Relaxed crystal structures

KAu3Se2 (P-3m1), relaxed in r2SCAN:
{"group": "P-3m1", "cell": {"a": 6.031, "c": 5.43}, "sites": [["K", "1a", 0, 0, 0], ["Au", "3f", 0.5, 0, 0.5], ["Se", "2d", "1/3", "2/3", 0.1773]]}

KTaSe3 (Pna21), relaxed in r2SCAN+rVV10:
{"group": "Pna2_1", "cell": {"a": 12.466, "b": 7.167, "c": 6.066}, "sites": [["K", "4a", 0.3353, 0.0071, 0.75], ["Ta", "4a", 0.0252, 0.025, 0.0073], ["Se", "4a", 0.1696, 0.0041, 0.2723], ["Se", "4a", -0.0814, 0.247, 0.2502], ["Se", "4a", -0.0838, -0.2495, 0.227]]}

CsKPt3Se4 (Fmm2), relaxed in r2SCAN+rVV10:
{"group": "Fmm2", "cell": {"a": 6.546, "b": 11.331, "c": 13.186}, "sites": [["K", "4a", 0, 0, 0.176], ["Cs", "4a", 0, 0, 0.8906], ["Pt", "4a", 0, 0, 0.5411], ["Pt", "8b", 0.25, 0.25, 0.0389], ["Se", "8c", 0, 0.3313, 0.1596], ["Se", "8c", 0, 0.3353, 0.9185]]}

CsKPt3Se4 (Fdd2), relaxed in r2SCAN+rVV10:
{"group": "Fdd2", "cell": {"a": 6.542, "b": 11.344, "c": 26.314}, "sites": [["K", "8a", 0, 0, 0.0683], ["Cs", "8a", 0, 0, 0.9258], ["Pt", "8a", 0, 0, 0.4992], ["Pt", "8a", 0, 0, 0.2501], ["Pt", "8a", 0, 0, 0.7493], ["Se", "16b", 0.0017, 0.3344, 0.0596], ["Se", "16b", -0.0036, 0.3325, 0.9388]]}

CsKPt3Se4 (Cmme), relaxed in r2SCAN+rVV10:
{"group": "Cmme", "cell": {"a": 6.503, "b": 11.378, "c": 13.098}, "sites": [["K", "4g", 0, 0.25, 0.1093], ["Cs", "4g", 0, 0.25, 0.3969], ["Pt", "4g", 0, 0.25, 0.7643], ["Pt", "8l", 0.25, 0, 0.2331], ["Se", "8m", 0, 0.5866, 0.1132], ["Se", "8m", 0, 0.582, 0.3561]]}

CsKPt3Se4 (C2/c), relaxed in r2SCAN+rVV10:
{"group": "C2/c", "cell": {"a": 6.554, "b": 26.176, "c": 6.46, "beta": 119.11}, "sites": [["K", "4e", 0, 0.0547, 0.25], ["Cs", "4e", 0, 0.1983, 0.25], ["Pt", "4e", 0, 0.8827, 0.25], ["Pt", "4e", 0, 0.6161, 0.25], ["Pt", "4e", 0, 0.3839, 0.25], ["Se", "8f", 0.3242, 0.0561, 0.9137], ["Se", "8f", 0.3342, 0.1776, 0.9179]]}
